Relaxed point defects in Cu2CdGeTe3Se (Cm)

Each is one defect in a periodic cell, named by the atoms that it adds and removes. Nearby atoms may have rearranged, and its site needn't be the most stable one. Unless it was free, the lattice is the bulk crystal's, which may come from another functional.

One interstitial Cu atom (Cd6Cu13Ge6Se6Te18, charge +1), relaxed in r2SCAN+rVV10:
49
Lattice="-4.2197 -8.5692 5.8391 4.2197 -8.5692 -5.8391 8.6083 -4.2846 5.8458" pbc="T T T"
Se 4.135 -8.544 -4.51
Ge 2.227 -8.542 -2.987
Te 2.152 -10.572 -1.351
Te 6.429 -10.806 -1.345
Te 2.148 -6.538 -1.325
Cu 4.302 -14.89 -0.011
Cu 4.281 -10.85 0.017
Cu -0.001 -10.574 0.005
Cu 8.553 -10.579 0.024
Cu 4.296 -6.307 0.014
Cu 0.01 -6.544 0.066
Te 4.515 -8.578 1.214
Te 0.241 -4.256 1.246
Se 4.207 -12.865 1.293
Te 0.211 -12.81 1.257
Te 8.752 -12.828 1.264
Se -0.081 -8.574 1.318
Se 8.482 -8.573 1.314
Se 4.267 -4.282 1.254
Cd 2.15 -17.127 2.805
Ge 6.547 -17.129 2.84
Ge 2.31 -12.859 2.829
Cd 6.398 -12.849 2.836
Ge -1.999 -8.614 2.822
Cd 2.17 -8.6 2.769
Ge 6.582 -8.581 2.841
Ge 2.402 -4.225 2.822
Cu -0.002 -5.534 3.464
Te 6.465 -19.165 4.469
Te 6.471 -15.114 4.494
Te 2.211 -14.879 4.471
Te 2.205 -10.828 4.463
Te -2.086 -10.619 4.49
Te 6.498 -10.59 4.506
Te -2.149 -6.58 4.497
Te 6.468 -6.547 4.485
Te 2.315 -6.309 4.462
Cu 0.06 -10.834 5.834
Cu 4.332 -10.653 5.832
Cu 4.323 -15.143 5.861
Cu 8.583 -6.221 5.85
Cu 8.515 -19.345 5.962
Cu 4.429 -6.553 5.998
Te 0.263 -8.573 7.05
Te 4.545 -12.889 7.064
Se 4.206 -8.629 7.109
Cd 6.462 -17.161 8.661
Cd 2.216 -12.861 8.65
Cd 6.313 -8.499 8.658

One interstitial Cu atom (Cd6Cu13Ge6Se6Te18, charge -1), relaxed in r2SCAN+rVV10:
49
Lattice="-4.2197 -8.5692 5.8391 4.2197 -8.5692 -5.8391 8.6083 -4.2846 5.8458" pbc="T T T"
Se 4.017 -8.627 -4.558
Cd 2.187 -12.879 -2.865
Cd 6.064 -8.581 -2.928
Te 2.129 -6.52 -1.367
Te 6.325 -10.861 -1.28
Te 2.071 -10.553 -1.314
Cu 8.565 -10.583 -0.09
Cu -0.005 -6.554 0.011
Cu 0.042 -2.083 -0.005
Cu -0.036 -15.132 0.091
Cu 4.175 -10.815 0.103
Cu 4.206 -6.293 0.103
Cu 4.231 -14.962 0.19
Te 8.722 -12.86 1.163
Se 8.458 -8.569 1.241
Te 0.158 -12.851 1.262
Se 4.075 -12.857 1.331
Te 4.418 -8.56 1.298
Se -0.095 -8.548 1.34
Te 0.193 -4.313 1.277
Se 4.167 -4.271 1.352
Te 4.258 -17.143 1.534
Ge 6.942 -17.137 2.457
Cd 6.358 -12.934 2.691
Ge 10.744 -12.847 2.827
Ge -2.019 -8.557 2.844
Ge 6.567 -8.555 2.815
Ge 2.208 -12.794 2.912
Cd 2.073 -8.558 2.899
Ge 2.263 -4.325 2.892
Cu 4.724 -17.148 4.194
Te 6.569 -10.674 4.325
Te 6.549 -19.126 4.415
Te 6.523 -15.133 4.397
Te 6.583 -6.454 4.351
Te 2.112 -14.845 4.537
Te -2.029 -10.599 4.478
Te 2.18 -10.778 4.613
Te -2.098 -6.589 4.566
Te 2.173 -6.342 4.61
Cu 4.334 -15.14 5.745
Cu 4.456 -10.619 5.733
Cu 4.454 -6.519 5.737
Cu 8.544 -14.862 5.931
Cu 0.021 -10.755 6.02
Se 4.861 -8.57 6.865
Te 4.582 -12.86 6.99
Cd 6.407 -17.113 8.649
Cd 2.238 -12.759 8.551

One interstitial Cu atom (Cd6Cu13Ge6Se6Te18, atomic moments summing to 0.7 μB), relaxed in r2SCAN+rVV10:
49
Lattice="-4.2197 -8.5692 5.8391 4.2197 -8.5692 -5.8391 8.6083 -4.2846 5.8458" pbc="T T T"
Se 4.084 -8.602 -4.555
Ge 2.183 -8.564 -3.021
Cd 6.179 -8.57 -2.964
Te 2.086 -10.591 -1.364
Te 2.131 -6.536 -1.368
Te 6.335 -10.845 -1.314
Cu 8.538 -10.583 -0.057
Cu 0 -6.56 0.013
Cu 0.044 -2.053 0.009
Cu 0.012 -15.131 0.057
Cu 4.253 -14.929 0.138
Cu 4.184 -10.815 0.072
Cu -0.024 -10.589 0.073
Cu 4.217 -6.3 0.077
Te 0.168 -12.86 1.245
Te 8.734 -12.856 1.183
Te 0.211 -4.303 1.237
Se 4.11 -12.85 1.316
Se -0.086 -8.558 1.319
Te 4.431 -8.561 1.272
Se 8.463 -8.582 1.301
Se 4.158 -4.273 1.327
Te 4.432 -17.126 1.464
Ge 6.867 -17.131 2.706
Cd 6.366 -12.884 2.716
Ge -1.995 -8.561 2.84
Ge 6.544 -8.567 2.83
Ge 2.228 -12.812 2.874
Cd 2.089 -8.565 2.867
Ge 2.263 -4.309 2.866
Cu 4.675 -17.139 4.25
Te 6.533 -10.644 4.394
Te 6.557 -6.496 4.406
Te 6.525 -19.182 4.463
Te 6.5 -15.084 4.461
Te 2.13 -14.854 4.515
Te -2.028 -10.577 4.494
Te -2.071 -6.556 4.515
Te 2.171 -6.323 4.545
Te 2.167 -10.803 4.557
Cu 4.406 -6.511 5.745
Cu 4.31 -15.151 5.799
Cu 4.4 -10.64 5.761
Cu 0.042 -10.757 5.992
Se 4.56 -8.573 6.909
Te 4.563 -12.871 7.028
Cd 2.201 -12.822 8.568
Cd 6.446 -17.112 8.681
Cd 6.517 -8.593 8.684
